Relaxed surfaces of TiMoC (P4/nmm)

Miller indices refer to the conventional cell with roughly a = 3.1 Å, c = 8.0 Å. A slab's termination, or an adsorbate's site, needn't be the most stable one. Unless it was free, the lattice is the bulk crystal's, which may come from another functional.

A (001) slab (4 C, 4 Mo and 4 Ti atoms), relaxed in RPBE with the first 6 atoms held:
12
Lattice="3.1729 0 0 0 3.1729 0 0 0 27.8223" pbc="T T F"
Mo 0.793 0.793 6.164
Mo 2.38 2.38 7.428
Ti 0.793 0.793 9.527
C 2.38 2.38 9.489
C 0.793 0.793 11.635
Ti 2.38 2.38 11.569
Mo 0.793 0.793 13.701
Mo 2.38 2.38 14.986
Ti 0.793 0.793 17.109
C 2.38 2.38 17.059
Ti 2.38 2.38 19.133
C 0.793 0.793 19.238

A (001) slab (4 C, 4 Mo and 4 Ti atoms), relaxed in RPBE with the first 6 atoms held:
12
Lattice="3.1729 0 0 0 3.1729 0 0 0 27.8223" pbc="T T F"
C 0.793 0.793 6.067
Ti 2.38 2.38 6.173
Ti 0.793 0.793 8.197
C 2.38 2.38 8.247
Mo 2.38 2.38 10.316
Mo 0.793 0.793 11.635
C 0.793 0.793 13.701
Ti 2.38 2.38 13.755
Ti 0.793 0.793 15.8
C 2.38 2.38 15.84
Mo 2.38 2.38 17.901
Mo 0.793 0.793 19.165

A (001) slab with H added as an adsorbate (16 C, 1 H, 16 Mo and 16 Ti atoms), relaxed in RPBE with the first 24 atoms held:
49
Lattice="6.3458 0 0 0 6.3458 0 0 0 27.8223" pbc="T T F"
Mo 0.793 0.793 6.164
Mo 3.966 0.793 6.164
Mo 0.793 3.966 6.164
Mo 3.966 3.966 6.164
Mo 2.38 2.38 7.428
Mo 5.553 2.38 7.428
Mo 2.38 5.553 7.428
Mo 5.553 5.553 7.428
Ti 0.793 0.793 9.527
Ti 3.966 0.793 9.527
C 2.38 2.38 9.489
C 5.553 2.38 9.489
Ti 0.793 3.966 9.527
Ti 3.966 3.966 9.527
C 2.38 5.553 9.489
C 5.553 5.553 9.489
C 0.793 0.793 11.635
C 3.966 0.793 11.635
Ti 2.38 2.38 11.569
Ti 5.553 2.38 11.569
C 0.793 3.966 11.635
C 3.966 3.966 11.635
Ti 2.38 5.553 11.569
Ti 5.553 5.553 11.569
Mo 0.793 0.792 13.693
Mo 3.966 0.792 13.7
Mo 0.793 3.965 13.7
Mo 3.966 3.965 13.698
Mo 2.374 2.372 14.992
Mo 5.559 2.372 14.992
Mo 2.374 5.556 14.991
Mo 5.558 5.556 14.991
Ti 3.966 0.788 17.104
C 2.376 2.372 17.068
C 5.556 2.372 17.068
Ti 0.793 3.961 17.104
Ti 3.966 3.962 17.054
C 2.377 5.552 17.068
C 5.556 5.552 17.068
Ti 0.793 0.79 17.159
Ti 2.42 2.41 19.113
Ti 5.512 2.41 19.113
Ti 2.417 5.505 19.114
Ti 5.515 5.505 19.114
C 3.966 0.787 19.228
C 0.793 3.959 19.227
C 0.793 0.783 19.317
C 3.966 3.958 19.255
H 0.793 0.796 20.436

A (001) slab with H added as an adsorbate (16 C, 1 H, 16 Mo and 16 Ti atoms), relaxed in RPBE with the first 24 atoms held:
49
Lattice="6.3458 0 0 0 6.3458 0 0 0 27.8223" pbc="T T F"
C 0.793 0.793 6.067
C 3.966 0.793 6.067
C 0.793 3.966 6.067
C 3.966 3.966 6.067
Ti 2.38 2.38 6.173
Ti 5.553 2.38 6.173
Ti 2.38 5.553 6.173
Ti 5.553 5.553 6.173
Ti 0.793 0.793 8.197
Ti 3.966 0.793 8.197
C 2.38 2.38 8.247
C 5.553 2.38 8.247
Ti 0.793 3.966 8.197
Ti 3.966 3.966 8.197
C 2.38 5.553 8.247
C 5.553 5.553 8.247
Mo 2.38 2.38 10.316
Mo 5.553 2.38 10.316
Mo 2.38 5.553 10.316
Mo 5.553 5.553 10.316
Mo 0.793 0.793 11.635
Mo 3.966 0.793 11.635
Mo 0.793 3.966 11.635
Mo 3.966 3.966 11.635
C 0.794 0.795 13.698
C 3.966 0.795 13.698
C 0.794 3.966 13.697
C 3.965 3.966 13.697
Ti 2.38 2.382 13.76
Ti 5.553 2.38 13.754
Ti 2.38 5.554 13.755
Ti 5.553 5.554 13.75
Ti 0.792 0.795 15.798
Ti 3.968 0.795 15.798
C 2.38 2.388 15.842
C 5.553 2.378 15.833
Ti 0.794 3.967 15.801
Ti 3.965 3.967 15.801
C 2.38 5.558 15.836
C 5.553 5.55 15.818
Mo 2.38 2.386 17.906
Mo 5.553 2.379 17.897
Mo 5.553 5.531 17.88
Mo 2.38 5.567 17.895
Mo 0.784 0.838 19.198
Mo 3.975 0.838 19.198
Mo 0.769 4.019 19.153
Mo 3.99 4.019 19.153
H 2.38 1.854 19.868

A (001) slab with H added as an adsorbate (16 C, 1 H, 16 Mo and 16 Ti atoms), relaxed in RPBE with the first 24 atoms held:
49
Lattice="6.3458 0 0 0 6.3458 0 0 0 27.8223" pbc="T T F"
C 0.793 0.793 6.067
C 3.966 0.793 6.067
C 0.793 3.966 6.067
C 3.966 3.966 6.067
Ti 2.38 2.38 6.173
Ti 5.553 2.38 6.173
Ti 2.38 5.553 6.173
Ti 5.553 5.553 6.173
Ti 0.793 0.793 8.197
Ti 3.966 0.793 8.197
C 2.38 2.38 8.247
C 5.553 2.38 8.247
Ti 0.793 3.966 8.197
Ti 3.966 3.966 8.197
C 2.38 5.553 8.247
C 5.553 5.553 8.247
Mo 2.38 2.38 10.316
Mo 5.553 2.38 10.316
Mo 2.38 5.553 10.316
Mo 5.553 5.553 10.316
Mo 0.793 0.793 11.635
Mo 3.966 0.793 11.635
Mo 0.793 3.966 11.635
Mo 3.966 3.966 11.635
C 0.794 0.794 13.698
C 3.966 0.794 13.698
C 0.794 3.966 13.698
C 3.966 3.966 13.698
Ti 2.381 2.381 13.756
Ti 5.554 2.38 13.756
Ti 2.38 5.554 13.756
Ti 5.553 5.553 13.755
Ti 0.792 0.792 15.799
Ti 3.967 0.795 15.801
C 2.383 2.383 15.829
C 5.556 2.378 15.837
Ti 0.795 3.967 15.801
Ti 3.968 3.968 15.803
C 2.378 5.556 15.837
C 5.552 5.552 15.825
Mo 2.385 2.385 17.893
Mo 5.561 2.376 17.9
Mo 5.543 5.543 17.893
Mo 2.376 5.561 17.9
Mo 0.816 0.816 19.204
Mo 3.986 0.811 19.18
Mo 0.811 3.986 19.18
Mo 3.999 3.999 19.155
H 2.185 2.185 19.841

A (001) slab with S added as an adsorbate (16 C, 16 Mo, 1 S and 16 Ti atoms), relaxed in RPBE with the first 24 atoms held:
49
Lattice="6.3458 0 0 0 6.3458 0 0 0 27.8223" pbc="T T F"
C 0.793 0.793 6.067
C 3.966 0.793 6.067
C 0.793 3.966 6.067
C 3.966 3.966 6.067
Ti 2.38 2.38 6.173
Ti 5.553 2.38 6.173
Ti 2.38 5.553 6.173
Ti 5.553 5.553 6.173
Ti 0.793 0.793 8.197
Ti 3.966 0.793 8.197
C 2.38 2.38 8.247
C 5.553 2.38 8.247
Ti 0.793 3.966 8.197
Ti 3.966 3.966 8.197
C 2.38 5.553 8.247
C 5.553 5.553 8.247
Mo 2.38 2.38 10.316
Mo 5.553 2.38 10.316
Mo 2.38 5.553 10.316
Mo 5.553 5.553 10.316
Mo 0.793 0.793 11.635
Mo 3.966 0.793 11.635
Mo 0.793 3.966 11.635
Mo 3.966 3.966 11.635
C 0.795 0.795 13.694
C 3.965 0.795 13.694
C 0.795 3.965 13.694
C 3.965 3.965 13.693
Ti 2.38 2.38 13.754
Ti 5.553 2.38 13.753
Ti 2.38 5.553 13.753
Ti 5.553 5.553 13.751
Ti 0.793 0.793 15.798
Ti 3.966 0.793 15.798
C 2.38 2.38 15.831
C 5.553 2.38 15.84
Ti 0.793 3.966 15.798
Ti 3.966 3.966 15.798
C 2.38 5.553 15.84
C 5.553 5.553 15.806
Mo 2.38 2.38 17.896
Mo 5.553 2.38 17.895
Mo 2.38 5.553 17.895
Mo 5.552 5.552 17.851
Mo 0.78 0.78 19.203
Mo 3.98 0.78 19.204
Mo 0.78 3.98 19.204
Mo 3.98 3.98 19.205
S 5.554 5.554 20.438
